Relaxed structures: CdSe/CdS0.625Te0.375 on ZnTe(001)

Each layer is strained to the substrate's lattice, and an alloy is one quasirandom cell.

A superlattice of the two layers (Cd48S17Se24Te7), relaxed in r2SCAN:
96
Lattice="8.6083 0 0 0 8.6083 0 0 0 36.8235" pbc="T T T"
Cd 0 0 0.632
Cd 4.304 0.129 0.746
Cd 0 4.302 0.662
Cd 4.304 4.186 0.773
Se 2.121 0.021 2.247
Se 6.487 0.021 2.247
Se 2.121 4.283 2.269
Se 6.487 4.283 2.268
Cd 2.125 2.145 3.836
Cd 6.484 2.145 3.836
Cd 2.151 6.462 3.789
Cd 6.457 6.462 3.789
Se 4.304 6.458 5.347
Se 0 2.15 5.411
Se 4.304 2.15 5.358
Se 0 6.458 5.354
Cd 0 4.321 6.933
Cd 4.304 4.307 6.911
Cd 0 8.59 6.936
Cd 4.304 8.605 6.914
Se 2.158 4.306 8.478
Se 6.45 4.306 8.478
Se 2.158 8.606 8.479
Se 6.45 8.606 8.479
Cd 2.152 2.151 10.034
Cd 6.456 2.151 10.034
Cd 2.151 6.456 10.036
Cd 6.457 6.456 10.036
Se 0 2.149 11.592
Se 4.304 2.148 11.591
Se 0 6.459 11.592
Se 4.304 6.459 11.583
Cd 0 4.304 13.145
Cd 4.304 4.309 13.134
Cd 4.304 8.602 13.147
Cd 0 0 13.157
Se 2.158 4.315 14.692
Se 6.45 4.315 14.692
Se 2.158 8.596 14.709
Se 6.451 8.596 14.709
Cd 2.188 2.16 16.235
Cd 6.42 2.16 16.235
Cd 2.156 6.447 16.278
Cd 6.452 6.447 16.278
Se 0 2.169 17.737
Se 4.304 2.167 17.829
Se 0 6.435 17.823
Se 4.304 6.437 17.84
Cd 0 0.042 19.291
Cd 4.304 0 19.373
Cd 0 4.255 19.354
Cd 4.304 4.3 19.425
S 2.123 0.032 20.721
S 6.485 0.032 20.721
S 2.125 4.269 20.806
S 6.484 4.269 20.806
Cd 2.03 6.487 22.104
Cd 6.579 6.487 22.104
Cd 2.144 2.112 22.228
Cd 6.465 2.112 22.228
S 4.304 2.046 23.631
S 0 2.085 23.643
S 0 6.541 23.653
Te 4.304 6.522 23.719
Cd 0 4.315 24.91
Cd 4.304 4.1 25.101
Cd 0 0.017 25.206
Cd 4.304 0.171 25.407
S 2.093 0.076 26.742
S 6.515 0.076 26.742
Te 2.09 4.251 26.767
Te 6.518 4.251 26.767
Cd 2.158 6.626 28.251
Cd 6.45 6.626 28.252
Cd 1.991 2.003 28.446
Cd 6.617 2.003 28.446
S 0 2.085 30.038
Te 4.304 2.095 30.034
Te 0 6.499 30.032
Te 4.304 6.505 30.049
Cd 0 4.137 31.563
Cd 0 0.143 31.688
Cd 4.304 4.29 31.769
Cd 4.304 0.005 31.888
S 2.085 4.238 33.088
S 6.523 4.238 33.088
S 2.087 0.06 33.178
S 6.521 0.06 33.178
Cd 1.967 6.429 34.43
Cd 6.642 6.429 34.43
Cd 2.138 2.177 34.638
Cd 6.471 2.177 34.638
S 4.304 2.166 36.025
S 0 6.444 36.05
Te 4.304 6.448 35.967
S 0 2.162 36.061
